Relaxed point defects in Li8TaNb7O24 (R3)

Each is one defect in a periodic cell, named by the atoms that it adds and removes. Nearby atoms may have rearranged, and its site needn't be the most stable one. Unless it was free, the lattice is the bulk crystal's, which may come from another functional.

N in place of one O atom (Li16NNb14O47Ta2, charge +1), loosely relaxed in r2SCAN:
80
Lattice="-5.1373 -8.8981 0 -10.2746 0 0 0 -5.9321 -9.249" pbc="T T T"
O -9.26 -13.184 -8.571
O -6.799 -12.06 -8.562
O -11.917 -12.016 -8.584
O -9.599 -10.297 -8.6
O -4.429 -10.334 -8.594
O -6.716 -8.893 -8.621
O -11.844 -8.76 -8.62
O -9.346 -7.571 -8.639
O -4.251 -7.606 -8.597
O -1.864 -5.875 -8.578
O -14.395 -13.212 -8.544
O -7.051 -5.815 -8.492
Nb -7.647 -7.464 -7.82
Ta -10.236 -11.83 -7.663
Nb -5.145 -11.84 -7.664
Nb -2.577 -7.398 -7.716
Li -12.738 -13.131 -7.133
Li -10.368 -8.912 -7.088
Li -7.706 -13.303 -6.984
Li -5.103 -8.918 -6.986
O -6.044 -7.273 -6.405
O -13.845 -11.726 -6.255
O -8.723 -11.609 -6.302
O -11.194 -10.555 -6.301
O -6.084 -10.549 -6.288
O -3.259 -8.832 -6.277
O -11.302 -7.35 -6.269
O -3.445 -6.097 -6.282
O -0.575 -4.502 -6.286
O -5.791 -4.362 -6.297
N -8.482 -8.503 -6.093
O -8.634 -7.076 -5.979
Nb -12.854 -10.354 -5.38
Nb -7.752 -10.196 -5.362
Nb -5.146 -5.955 -5.428
Nb -10.464 -6.02 -5.21
Li -10.258 -11.842 -4.72
Li -5.125 -11.833 -4.704
Li -2.668 -7.458 -4.699
Li -7.73 -7.396 -4.222
O -9.284 -4.689 -4.097
O -4.485 -7.357 -3.976
O -11.918 -5.837 -3.988
O -6.681 -5.802 -3.982
O -4.221 -4.603 -3.991
O -6.992 -2.894 -3.969
O -1.91 -2.863 -4.03
O -9.288 -10.26 -3.912
O -14.413 -10.241 -3.949
O -11.968 -9.071 -3.945
O -6.792 -9.07 -3.9
O -9.688 -7.323 -3.738
Nb -7.677 -4.425 -3.103
Nb -2.612 -4.334 -3.079
Nb -10.329 -8.947 -2.991
Ta -5.102 -8.886 -3.026
Li -12.876 -10.384 -2.388
Li -7.677 -10.311 -2.379
Li -5.128 -5.949 -2.429
Li -10.254 -6.018 -2.212
O -13.847 -8.748 -1.651
O -6.026 -7.601 -1.657
O -8.344 -5.877 -1.66
O -3.242 -5.841 -1.665
O -11.23 -4.327 -1.728
O -6.077 -4.338 -1.69
O -8.592 -3.17 -1.687
O -3.427 -3.12 -1.67
O -0.657 -1.42 -1.668
O -8.69 -8.783 -1.615
O -5.861 -1.456 -1.604
O -11.184 -7.645 -1.544
Nb -10.274 -2.979 -0.792
Nb -5.125 -3.003 -0.759
Nb -7.702 -7.418 -0.743
Nb -12.875 -7.349 -0.741
Li -7.739 -4.508 -0.096
Li -5.124 -8.879 -0.034
Li -10.282 -8.837 0.001
Li -12.812 -4.452 -0.015

N in place of one O atom (Li16NNb14O47Ta2, charge +3), loosely relaxed in r2SCAN:
80
Lattice="-5.1373 -8.8981 0 -10.2746 0 0 0 -5.9321 -9.249" pbc="T T T"
Li -12.832 -10.399 -9.123
O -14.39 -13.258 -8.566
O -9.274 -13.194 -8.563
O -6.787 -12.074 -8.586
O -11.92 -12.039 -8.619
O -9.605 -10.292 -8.567
O -4.447 -10.334 -8.627
O -6.743 -8.865 -8.629
O -11.892 -8.779 -8.616
O -9.462 -7.613 -8.572
O -4.307 -7.609 -8.604
O -1.925 -5.892 -8.569
O -6.929 -5.817 -8.643
Nb -7.701 -7.408 -7.986
Nb -5.111 -11.872 -7.724
Ta -10.27 -11.835 -7.674
Nb -2.63 -7.427 -7.726
Li -10.5 -8.919 -7.136
Li -7.719 -13.356 -7.048
Li -12.818 -13.325 -6.99
Li -5.169 -8.926 -7.006
O -13.853 -11.756 -6.274
O -8.7 -11.661 -6.288
O -11.19 -10.574 -6.304
O -6.062 -10.525 -6.314
O -3.287 -8.855 -6.3
O -11.288 -7.32 -6.296
O -3.57 -6.177 -6.277
O -0.613 -4.451 -6.288
O -5.815 -4.368 -6.298
O -6.371 -7.241 -6.242
O -8.481 -6.266 -6.215
N -7.771 -7.523 -5.935
Nb -12.879 -10.373 -5.401
Nb -10.41 -5.98 -5.303
Nb -5.123 -5.798 -5.267
Nb -7.531 -10.661 -5.134
Li -10.303 -11.747 -4.722
Li -2.674 -7.484 -4.727
Li -10.1 -3.04 -4.695
O -9.248 -10.167 -4.092
O -14.392 -10.275 -3.951
O -11.967 -9.08 -3.993
O -4.515 -7.385 -3.975
O -11.914 -5.86 -3.997
O -9.361 -4.681 -3.975
O -4.237 -4.57 -4
O -1.756 -3.086 -4.014
O -7.012 -2.907 -3.981
O -6.776 -9.198 -3.913
Li -7.696 -7.501 -3.894
O -9.634 -7.346 -3.93
O -6.698 -5.815 -3.916
Nb -10.316 -8.924 -3.091
Nb -7.71 -4.411 -3.08
Ta -5.085 -8.919 -3.027
Nb -2.614 -4.589 -2.911
Li -12.844 -10.394 -2.452
Li -10.198 -5.977 -2.344
Li -5.266 -6.01 -2.29
Li -2.539 -1.394 -2.172
O -13.827 -8.776 -1.654
O -8.733 -8.747 -1.665
O -6.077 -7.676 -1.672
O -11.194 -7.573 -1.696
O -8.357 -5.882 -1.656
O -3.348 -5.888 -1.661
O -11.281 -4.397 -1.673
O -6.112 -4.334 -1.671
O -8.608 -3.155 -1.653
O -3.438 -3.109 -1.733
O -0.657 -1.46 -1.657
O -5.824 -1.446 -1.69
Nb -10.289 -3.007 -0.784
Nb -5.118 -2.99 -0.808
Nb -12.804 -7.427 -0.74
Nb -7.739 -7.408 -0.723
Li -10.205 -8.867 -0.083
Li -7.721 -4.515 -0.069
Li -5.203 -8.883 -0.033

N in place of one O atom (Li16NNb14O47Ta2, charge +2, atomic moments summing to 0.7 μB), loosely relaxed in r2SCAN:
80
Lattice="-5.1373 -8.8981 0 -10.2746 0 0 0 -5.9321 -9.249" pbc="T T T"
Li -12.822 -10.363 -9.22
O -9.252 -13.159 -8.558
O -6.793 -12.05 -8.555
O -11.924 -12.002 -8.594
O -9.606 -10.282 -8.601
O -4.436 -10.34 -8.597
O -6.714 -8.91 -8.642
O -11.841 -8.746 -8.627
O -9.342 -7.566 -8.633
O -4.25 -7.607 -8.604
O -1.866 -5.864 -8.577
O -14.391 -13.239 -8.544
O -7.024 -5.782 -8.526
Nb -7.629 -7.449 -7.88
Nb -5.124 -11.869 -7.684
Ta -10.258 -11.815 -7.675
Nb -2.584 -7.388 -7.717
Li -12.733 -13.138 -7.125
Li -10.437 -8.904 -7.146
Li -7.7 -13.318 -7.007
Li -5.088 -8.919 -6.997
O -6.057 -7.264 -6.445
O -13.837 -11.732 -6.262
O -8.71 -11.547 -6.298
O -11.186 -10.543 -6.303
O -6.047 -10.541 -6.267
O -3.251 -8.826 -6.284
O -11.274 -7.338 -6.283
O -3.448 -6.1 -6.279
O -0.597 -4.477 -6.263
O -5.777 -4.348 -6.303
N -8.411 -8.464 -6.133
O -8.603 -7.131 -5.984
Nb -12.856 -10.353 -5.387
Nb -5.164 -5.96 -5.447
Nb -7.635 -10.371 -5.25
Nb -10.514 -6.001 -5.179
Li -15.337 -11.882 -4.7
Li -10.285 -11.823 -4.723
Li -2.692 -7.475 -4.712
O -9.281 -4.712 -4.103
O -14.42 -10.24 -3.96
Li -7.768 -7.381 -4.044
O -4.501 -7.353 -3.985
O -11.956 -5.843 -3.982
O -6.682 -5.797 -3.998
O -4.223 -4.59 -4.005
O -6.998 -2.887 -3.975
O -1.875 -2.9 -4.01
O -9.286 -10.26 -3.906
O -11.977 -9.071 -3.948
O -6.81 -9.052 -3.912
O -9.702 -7.326 -3.753
Nb -7.672 -4.418 -3.106
Nb -10.336 -8.956 -3.003
Ta -5.097 -8.882 -3.031
Nb -2.67 -4.381 -3.012
Li -12.878 -10.388 -2.409
Li -5.164 -5.97 -2.427
Li -7.692 -10.293 -2.295
Li -10.229 -6.014 -2.196
O -13.844 -8.742 -1.666
O -6.034 -7.608 -1.663
O -8.329 -5.871 -1.667
O -3.264 -5.835 -1.668
O -11.227 -4.342 -1.729
O -6.065 -4.335 -1.714
O -8.594 -3.167 -1.697
O -3.421 -3.109 -1.663
O -0.661 -1.419 -1.68
O -8.708 -8.76 -1.606
O -11.187 -7.626 -1.562
O -5.87 -1.45 -1.602
Nb -10.28 -2.986 -0.81
Nb -5.139 -3 -0.759
Nb -12.858 -7.367 -0.747
Nb -7.702 -7.409 -0.73
Li -7.747 -4.517 -0.093
Li -5.142 -8.887 -0.038
Li -10.254 -8.827 -0.006

Zr in place of one Ta atom (Li16Nb14O48TaZr, charge -1), loosely relaxed in r2SCAN:
80
Lattice="-5.1373 -8.8981 0 -10.2746 0 0 0 -5.9321 -9.249" pbc="T T T"
O -9.216 -13.296 -8.595
O -14.449 -13.245 -8.574
O -12.044 -12.062 -8.597
O -6.801 -12.027 -8.589
O -4.452 -10.321 -8.577
O -9.562 -10.235 -8.598
O -11.867 -8.781 -8.579
O -6.711 -8.776 -8.577
O -9.381 -7.559 -8.579
O -4.242 -7.591 -8.585
O -7.013 -5.888 -8.583
O -1.851 -5.893 -8.579
Zr -10.275 -11.862 -7.66
Nb -5.136 -11.864 -7.701
Nb -7.711 -7.409 -7.699
Nb -2.565 -7.406 -7.7
Li -12.84 -13.336 -7.016
Li -7.716 -13.343 -6.996
Li -10.274 -8.897 -7.002
Li -5.14 -8.899 -7.007
O -13.844 -11.746 -6.253
O -6.019 -10.557 -6.262
O -8.39 -8.832 -6.254
O -3.265 -8.834 -6.267
O -11.259 -7.299 -6.265
O -6.13 -7.31 -6.264
O -8.599 -6.106 -6.263
O -0.692 -4.395 -6.268
O -8.651 -11.754 -6.226
O -11.18 -10.526 -6.213
O -3.454 -6.12 -6.249
O -5.854 -4.43 -6.227
Nb -12.875 -10.363 -5.369
Nb -7.686 -10.362 -5.372
Nb -5.14 -5.96 -5.37
Nb -10.278 -5.929 -5.386
Li -10.289 -11.85 -4.675
Li -5.126 -11.837 -4.674
Li -7.692 -7.436 -4.674
Li -2.596 -7.412 -4.672
O -9.584 -7.355 -3.954
O -11.85 -5.813 -3.952
O -9.382 -4.621 -3.96
O -4.246 -4.623 -3.955
O -9.283 -10.264 -3.947
O -14.407 -10.233 -3.927
O -11.951 -9.059 -3.943
O -6.792 -9.1 -3.933
O -4.482 -7.365 -3.93
O -6.724 -5.822 -3.936
O -7.015 -2.908 -3.947
O -1.868 -2.914 -3.94
Nb -10.273 -8.893 -3.075
Nb -7.706 -4.444 -3.074
Nb -2.573 -4.447 -3.074
Ta -5.138 -8.894 -2.989
Li -12.854 -10.357 -2.375
Li -7.682 -10.383 -2.376
Li -5.157 -5.956 -2.378
Li -10.278 -5.931 -2.391
O -8.691 -8.792 -1.662
O -3.274 -5.877 -1.667
O -8.587 -3.133 -1.66
O -13.845 -8.754 -1.633
O -11.162 -7.591 -1.646
O -6.047 -7.619 -1.632
O -8.398 -5.87 -1.65
O -11.27 -4.337 -1.643
O -6.125 -4.33 -1.641
O -3.464 -3.142 -1.643
O -5.823 -1.426 -1.641
O -0.658 -1.429 -1.635
Nb -5.14 -2.965 -0.757
Nb -12.816 -7.359 -0.736
Nb -7.77 -7.409 -0.731
Nb -10.246 -3.017 -0.733
Li -10.262 -8.902 -0.07
Li -5.136 -8.897 -0.073
Li -2.552 -4.453 -0.052
Li -7.712 -4.437 -0.068

Zr in place of one Ta atom (Li16Nb14O48TaZr, charge +1), loosely relaxed in r2SCAN:
80
Lattice="-5.1373 -8.8981 0 -10.2746 0 0 0 -5.9321 -9.249" pbc="T T T"
O -11.56 -11.451 -8.759
O -10.233 -10.695 -8.836
O -9.166 -13.374 -8.564
O -6.719 -12.056 -8.585
O -4.424 -10.269 -8.572
O -6.717 -8.777 -8.586
O -11.878 -8.713 -8.627
O -9.371 -7.669 -8.609
O -4.251 -7.575 -8.582
O -7.013 -5.819 -8.56
O -14.204 -13.1 -8.532
O -1.801 -5.878 -8.535
Nb -5.085 -11.795 -7.671
Nb -7.704 -7.404 -7.715
Nb -2.579 -7.393 -7.69
Zr -10.186 -12.175 -7.35
Li -7.562 -13.396 -7.039
Li -5.102 -8.883 -7.018
Li -10.357 -8.919 -6.914
Li -7.885 -4.54 -6.815
O -8.532 -11.789 -6.279
O -5.982 -10.523 -6.273
O -8.434 -8.897 -6.348
O -3.223 -8.831 -6.257
O -6.15 -7.352 -6.256
O -11.292 -7.301 -6.251
O -8.63 -6.202 -6.254
O -3.511 -6.082 -6.261
O -0.603 -4.393 -6.289
O -13.808 -11.733 -6.222
O -6.042 -4.539 -6.169
O -11.117 -10.607 -6.108
Nb -7.66 -10.333 -5.391
Nb -10.306 -5.942 -5.357
Nb -12.831 -10.36 -5.337
Nb -5.153 -6.044 -5.312
Li -15.374 -11.846 -4.65
Li -7.752 -7.39 -4.68
Li -2.568 -7.444 -4.691
Li -5.208 -2.903 -4.41
O -9.258 -10.225 -3.965
O -6.803 -9.043 -3.997
O -11.899 -5.822 -4.001
O -4.308 -4.605 -3.968
O -1.897 -2.891 -3.989
O -14.42 -10.221 -3.911
O -11.943 -9.051 -3.925
O -4.45 -7.358 -3.921
O -9.591 -7.334 -3.927
O -6.741 -5.872 -3.883
O -9.384 -4.64 -3.946
O -7.073 -2.896 -3.85
Nb -10.263 -8.875 -3.062
Nb -2.6 -4.434 -3.141
Ta -5.186 -8.888 -3.039
Nb -7.724 -4.49 -3.045
Li -7.746 -10.4 -2.42
Li -7.717 -1.546 -2.39
Li -10.277 -5.904 -2.289
Li -5.157 -5.94 -2.302
O -11.294 -4.226 -1.826
O -13.812 -8.791 -1.66
O -8.661 -8.806 -1.667
O -3.49 -3.145 -1.677
O -0.715 -1.402 -1.707
O -5.981 -7.654 -1.597
O -11.122 -7.575 -1.593
O -8.358 -5.889 -1.589
O -3.217 -5.871 -1.648
O -6.122 -4.323 -1.617
O -5.828 -1.402 -1.644
O -8.623 -3.233 -1.528
Nb -12.851 -7.448 -0.817
Nb -10.358 -2.938 -0.818
Nb -5.142 -2.931 -0.761
Nb -7.734 -7.455 -0.719
Li -7.519 -4.49 -0.191
Li -2.64 -4.312 -0.165
Li -10.254 -8.897 -0.087
Li -5.123 -8.843 -0.003

Zr in place of one Ta atom (Li16Nb14O48TaZr, charge +3), loosely relaxed in r2SCAN:
80
Lattice="-5.1373 -8.8981 0 -10.2746 0 0 0 -5.9321 -9.249" pbc="T T T"
Li -5.13 -14.751 -9.203
O -10.277 -10.835 -8.946
O -11.503 -11.375 -8.705
O -9.167 -13.361 -8.572
O -6.727 -12.051 -8.599
O -4.414 -10.277 -8.587
O -6.71 -8.776 -8.583
O -11.816 -8.737 -8.596
O -9.372 -7.642 -8.618
O -4.239 -7.577 -8.591
O -1.826 -5.884 -8.56
O -7.009 -5.816 -8.553
O -14.219 -13.127 -8.54
Nb -5.094 -11.793 -7.692
Nb -7.7 -7.409 -7.711
Nb -2.577 -7.397 -7.692
Zr -10.104 -12.227 -7.242
Li -5.112 -8.886 -7.033
Li -2.377 -4.522 -7.036
Li -10.366 -8.844 -6.868
Li -7.879 -4.561 -6.817
O -8.451 -8.938 -6.382
O -13.794 -11.733 -6.25
O -11.167 -10.599 -6.265
O -5.975 -10.532 -6.279
O -3.238 -8.831 -6.269
O -3.529 -6.071 -6.283
O -0.584 -4.387 -6.295
O -8.498 -11.841 -6.216
O -6.158 -7.372 -6.249
O -11.323 -7.27 -6.248
O -8.626 -6.23 -6.248
O -6.031 -4.554 -6.158
Nb -7.632 -10.312 -5.38
Nb -10.299 -5.928 -5.355
Nb -12.877 -10.354 -5.328
Nb -5.151 -6.082 -5.3
Li -15.395 -11.867 -4.654
Li -12.81 -7.431 -4.688
Li -7.765 -7.374 -4.672
Li -5.183 -2.945 -4.226
O -9.276 -10.229 -3.982
O -11.935 -9.059 -3.957
O -6.812 -9.031 -4.008
O -11.878 -5.826 -3.979
O -1.897 -2.886 -3.967
O -14.441 -10.225 -3.941
O -4.425 -7.365 -3.921
O -9.596 -7.333 -3.926
O -6.741 -5.866 -3.877
O -9.389 -4.634 -3.949
O -4.297 -4.646 -3.943
O -7.079 -2.889 -3.875
Nb -10.262 -8.877 -3.064
Nb -2.588 -4.447 -3.124
Ta -5.189 -8.874 -3.048
Nb -7.731 -4.474 -3.042
Li -7.771 -10.41 -2.424
Li -7.705 -1.553 -2.382
Li -10.286 -5.908 -2.348
Li -5.151 -5.907 -2.275
O -11.285 -4.19 -1.806
O -13.832 -8.837 -1.688
O -8.668 -8.796 -1.679
O -3.496 -3.143 -1.686
O -0.743 -1.37 -1.725
O -11.137 -7.56 -1.565
O -5.979 -7.64 -1.618
O -8.39 -5.866 -1.584
O -3.17 -5.861 -1.591
O -6.127 -4.303 -1.634
O -5.835 -1.393 -1.65
O -8.632 -3.223 -1.527
Nb -12.893 -7.516 -0.818
Nb -5.147 -2.915 -0.762
Nb -10.35 -2.847 -0.823
Nb -7.728 -7.449 -0.742
Li -7.511 -4.471 -0.178
Li -2.662 -4.283 -0.207
Li -10.261 -8.889 -0.078

Zr in place of one Ta atom (Li16Nb14O48TaZr, charge +2, atomic moments summing to 0.9 μB), loosely relaxed in r2SCAN:
80
Lattice="-5.1373 -8.8981 0 -10.2746 0 0 0 -5.9321 -9.249" pbc="T T T"
Li -5.145 -14.761 -9.224
O -11.403 -11.388 -8.779
O -10.219 -10.74 -8.824
O -9.178 -13.335 -8.563
O -6.716 -12.049 -8.591
O -4.406 -10.281 -8.586
O -6.711 -8.783 -8.58
O -11.839 -8.737 -8.615
O -9.379 -7.659 -8.614
O -4.247 -7.579 -8.581
O -7.022 -5.827 -8.556
O -14.216 -13.129 -8.545
O -1.826 -5.886 -8.544
Nb -5.079 -11.795 -7.684
Nb -7.711 -7.417 -7.713
Nb -2.577 -7.404 -7.692
Zr -10.109 -12.234 -7.208
Li -5.103 -8.888 -7.025
Li -2.379 -4.528 -7.039
Li -10.357 -8.865 -6.842
Li -7.885 -4.571 -6.827
O -8.443 -8.941 -6.373
O -13.788 -11.741 -6.254
O -5.973 -10.53 -6.276
O -3.225 -8.839 -6.267
O -3.533 -6.077 -6.274
O -0.589 -4.391 -6.292
O -8.479 -11.851 -6.211
O -11.126 -10.617 -6.189
O -6.158 -7.371 -6.249
O -11.315 -7.285 -6.243
O -8.63 -6.234 -6.249
O -6.05 -4.572 -6.149
Nb -12.828 -10.372 -5.353
Nb -7.631 -10.319 -5.372
Nb -10.305 -5.933 -5.356
Nb -5.15 -6.089 -5.288
Li -15.374 -11.86 -4.665
Li -12.815 -7.441 -4.691
Li -7.768 -7.383 -4.676
Li -5.193 -2.917 -4.25
O -9.262 -10.219 -3.96
O -6.813 -9.024 -4.01
O -11.882 -5.82 -3.981
O -4.293 -4.629 -3.951
O -1.881 -2.88 -3.96
O -14.442 -10.221 -3.946
O -11.94 -9.064 -3.941
O -4.419 -7.365 -3.909
O -9.599 -7.331 -3.92
O -6.74 -5.879 -3.869
O -9.387 -4.64 -3.95
O -7.082 -2.901 -3.863
Nb -10.266 -8.876 -3.056
Ta -5.187 -8.888 -3.053
Nb -2.589 -4.429 -3.129
Nb -7.73 -4.492 -3.039
Li -7.784 -10.395 -2.424
Li -7.712 -1.562 -2.404
Li -10.296 -5.91 -2.341
Li -5.146 -5.918 -2.279
O -11.29 -4.222 -1.777
O -13.845 -8.86 -1.682
O -8.676 -8.79 -1.66
O -3.495 -3.144 -1.68
O -0.768 -1.37 -1.73
O -11.151 -7.569 -1.57
O -5.989 -7.643 -1.613
O -8.392 -5.864 -1.573
O -3.192 -5.881 -1.61
O -6.132 -4.309 -1.621
O -5.837 -1.402 -1.645
O -8.643 -3.213 -1.538
Nb -12.905 -7.52 -0.836
Nb -10.368 -2.855 -0.844
Nb -5.147 -2.921 -0.757
Nb -7.736 -7.441 -0.725
Li -7.512 -4.473 -0.181
Li -2.647 -4.297 -0.234
Li -10.263 -8.879 -0.071

Sn in place of one Nb atom (Li16Nb13O48SnTa2, charge -1), loosely relaxed in r2SCAN:
80
Lattice="-5.1373 -8.8981 0 -10.2746 0 0 0 -5.9321 -9.249" pbc="T T T"
O -14.423 -13.2 -8.551
O -9.283 -13.22 -8.588
O -11.915 -12.056 -8.556
O -6.812 -12.037 -8.601
O -9.603 -10.327 -8.582
O -4.431 -10.316 -8.598
O -11.856 -8.773 -8.581
O -6.712 -8.789 -8.587
O -9.394 -7.583 -8.599
O -4.242 -7.587 -8.578
O -7.048 -5.893 -8.557
O -1.878 -5.873 -8.577
Nb -5.178 -11.8 -7.661
Nb -7.737 -7.484 -7.66
Nb -2.567 -7.408 -7.695
Ta -10.215 -11.854 -7.629
Li -12.84 -13.351 -7.027
Li -7.725 -13.321 -6.979
Li -10.257 -8.899 -6.982
Li -5.139 -8.918 -6.988
O -13.812 -11.755 -6.257
O -8.738 -11.778 -6.292
O -11.176 -10.565 -6.274
O -5.955 -10.566 -6.28
O -8.42 -8.764 -6.265
O -3.249 -8.842 -6.272
O -11.263 -7.295 -6.266
O -6.109 -7.298 -6.273
O -8.602 -6.079 -6.262
O -3.457 -6.115 -6.256
O -5.819 -4.403 -6.278
O -0.701 -4.403 -6.269
Nb -12.859 -10.381 -5.381
Nb -10.27 -5.923 -5.391
Nb -5.141 -5.943 -5.381
Sn -7.695 -10.372 -5.305
Li -10.267 -11.86 -4.689
Li -5.138 -11.843 -4.697
Li -7.701 -7.445 -4.7
Li -2.579 -7.413 -4.676
O -11.947 -9.068 -3.958
O -6.723 -5.812 -3.959
O -9.383 -4.612 -3.956
O -7.009 -2.908 -3.951
O -1.871 -2.926 -3.953
O -9.292 -10.267 -3.942
O -14.404 -10.237 -3.933
O -6.794 -9.066 -3.943
O -4.464 -7.358 -3.942
O -9.591 -7.347 -3.935
O -11.85 -5.823 -3.941
O -4.247 -4.63 -3.946
Nb -10.281 -8.886 -3.066
Nb -2.572 -4.462 -3.066
Nb -7.706 -4.443 -3.076
Ta -5.129 -8.889 -3.032
Li -12.855 -10.357 -2.365
Li -7.712 -10.382 -2.39
Li -10.291 -5.947 -2.371
Li -5.124 -5.946 -2.365
O -6.045 -7.609 -1.65
O -8.393 -5.876 -1.652
O -0.671 -1.427 -1.66
O -8.698 -8.786 -1.635
O -13.863 -8.745 -1.637
O -11.177 -7.616 -1.625
O -3.232 -5.865 -1.621
O -11.259 -4.329 -1.641
O -6.122 -4.332 -1.649
O -8.594 -3.146 -1.637
O -3.456 -3.134 -1.643
O -5.826 -1.434 -1.643
Nb -7.732 -7.412 -0.75
Nb -10.274 -2.971 -0.753
Nb -5.131 -2.968 -0.761
Nb -12.837 -7.403 -0.678
Li -12.821 -4.477 -0.05
Li -7.72 -4.45 -0.063
Li -10.303 -8.89 -0.043
Li -5.121 -8.865 -0.041

Sn in place of one Nb atom (Li16Nb13O48SnTa2, charge +1), loosely relaxed in r2SCAN:
80
Lattice="-5.1373 -8.8981 0 -10.2746 0 0 0 -5.9321 -9.249" pbc="T T T"
Li -12.825 -10.395 -9.228
Li -7.717 -10.345 -9.161
O -6.671 -8.683 -8.73
O -14.449 -13.245 -8.586
O -9.304 -13.231 -8.576
O -6.848 -12.032 -8.554
O -4.482 -10.324 -8.581
O -11.863 -8.765 -8.57
O -4.214 -7.591 -8.613
O -6.975 -5.863 -8.644
O -1.87 -5.857 -8.585
O -11.964 -12.094 -8.528
O -9.651 -10.344 -8.531
O -9.357 -7.669 -8.489
Nb -5.131 -11.904 -7.75
Nb -7.638 -7.374 -7.752
Nb -2.563 -7.376 -7.701
Ta -10.238 -11.896 -7.594
Li -10.455 -8.948 -7.132
Li -5.078 -8.78 -7.101
Li -7.726 -13.315 -6.985
Li -12.84 -13.294 -6.949
O -7.79 -9.226 -6.558
O -6.44 -10.033 -6.479
O -11.264 -10.584 -6.278
O -3.278 -8.79 -6.261
O -11.253 -7.304 -6.281
O -6.094 -7.244 -6.32
O -8.598 -6.213 -6.273
O -3.445 -6.096 -6.256
O -0.686 -4.357 -6.257
O -8.787 -11.83 -6.237
O -14.049 -11.619 -6.215
O -5.87 -4.398 -6.238
Nb -12.906 -10.313 -5.355
Nb -10.286 -5.93 -5.398
Nb -5.121 -5.937 -5.372
Sn -7.78 -10.597 -5.02
Li -2.608 -7.406 -4.684
Li -5.251 -3.025 -4.701
Li -7.634 -7.414 -4.597
Li -10.118 -3.042 -4.509
O -11.989 -9.049 -3.958
O -9.546 -7.432 -4.031
O -4.2 -4.608 -3.959
O -7.095 -2.908 -3.975
O -9.423 -10.341 -3.949
O -14.451 -10.231 -3.908
O -6.864 -9.137 -3.854
O -4.504 -7.365 -3.938
O -11.828 -5.863 -3.944
O -6.691 -5.809 -3.947
O -9.353 -4.713 -3.949
O -1.701 -3.031 -3.913
Nb -10.305 -8.879 -3.081
Ta -5.162 -8.886 -2.997
Nb -7.678 -4.455 -3.049
Nb -2.566 -4.529 -3.023
Li -5.152 -5.972 -2.374
Li -10.231 -5.9 -2.398
Li -12.872 -10.368 -2.348
Li -2.507 -1.433 -2.073
O -11.159 -7.549 -1.701
O -6.082 -4.34 -1.692
O -3.406 -3.131 -1.656
O -5.813 -1.411 -1.672
O -8.73 -8.753 -1.636
O -13.848 -8.722 -1.63
O -6.062 -7.6 -1.639
O -8.394 -5.857 -1.63
O -3.264 -5.856 -1.614
O -11.236 -4.37 -1.617
O -8.59 -3.154 -1.627
O -0.623 -1.413 -1.568
Nb -5.117 -2.96 -0.816
Nb -12.776 -7.38 -0.746
Nb -7.744 -7.386 -0.737
Nb -10.254 -3.022 -0.732
Li -10.219 -8.909 -0.079
Li -10.269 -0.062 -0.065

Sn in place of one Nb atom (Li16Nb13O48SnTa2, charge +3), loosely relaxed in r2SCAN:
80
Lattice="-5.1373 -8.8981 0 -10.2746 0 0 0 -5.9321 -9.249" pbc="T T T"
Li -12.838 -10.36 -9.202
Li -7.671 -10.367 -9.244
O -6.704 -8.678 -8.678
O -6.896 -5.803 -8.681
O -14.387 -13.321 -8.632
O -9.28 -13.206 -8.577
O -11.92 -12.056 -8.569
O -11.832 -8.754 -8.579
O -9.352 -7.577 -8.575
O -4.197 -7.6 -8.63
O -1.875 -5.872 -8.606
O -6.803 -12.047 -8.532
O -9.578 -10.299 -8.475
O -4.545 -10.32 -8.5
Nb -5.054 -12.006 -7.78
Nb -7.664 -7.247 -7.806
Nb -2.555 -7.388 -7.692
Ta -10.247 -11.901 -7.596
Li -5.109 -8.772 -7.159
Li -10.428 -8.95 -7.086
Li -7.688 -13.321 -6.999
Li -12.825 -13.277 -6.833
O -8.104 -9.079 -6.562
O -6.908 -9.746 -6.453
O -8.714 -11.808 -6.261
O -11.241 -10.592 -6.282
O -3.297 -8.811 -6.283
O -11.251 -7.318 -6.28
O -6.139 -7.24 -6.325
O -8.596 -6.185 -6.302
O -3.436 -6.108 -6.262
O -0.664 -4.36 -6.264
O -14.005 -11.668 -6.237
O -5.815 -4.378 -6.249
Nb -12.894 -10.317 -5.375
Nb -5.102 -5.96 -5.374
Nb -10.3 -5.947 -5.383
Sn -7.839 -10.686 -4.859
Li -2.597 -7.417 -4.684
Li -5.311 -3.056 -4.656
Li -7.633 -7.371 -4.609
Li -10.077 -3.085 -4.52
O -9.525 -7.48 -4.075
O -14.464 -10.244 -3.956
O -11.99 -9.061 -3.971
O -6.818 -9.142 -3.993
O -4.495 -7.38 -3.969
O -9.334 -4.759 -3.953
O -4.167 -4.6 -3.984
O -7.115 -2.91 -3.976
O -9.489 -10.396 -3.896
O -11.813 -5.882 -3.937
O -6.651 -5.795 -3.949
O -1.639 -3.085 -3.887
Nb -10.322 -8.864 -3.075
Ta -5.126 -8.899 -3.005
Nb -2.556 -4.558 -2.996
Nb -7.667 -4.458 -3.046
Li -12.848 -10.396 -2.377
Li -5.171 -5.97 -2.369
Li -10.212 -5.886 -2.375
O -13.814 -8.729 -1.698
O -6.059 -7.631 -1.678
O -11.134 -7.531 -1.729
O -6.098 -4.354 -1.664
Li -2.552 -1.474 -1.718
O -8.717 -8.747 -1.646
O -8.383 -5.851 -1.618
O -3.282 -5.865 -1.614
O -11.221 -4.378 -1.586
O -8.579 -3.158 -1.634
O -3.427 -3.177 -1.628
O -5.822 -1.414 -1.65
O -0.626 -1.426 -1.619
Nb -12.758 -7.39 -0.788
Nb -5.14 -2.962 -0.797
Nb -7.736 -7.385 -0.737
Nb -10.235 -3.007 -0.738
Li -5.156 -8.954 -0.092
Li -10.173 -8.907 -0.084
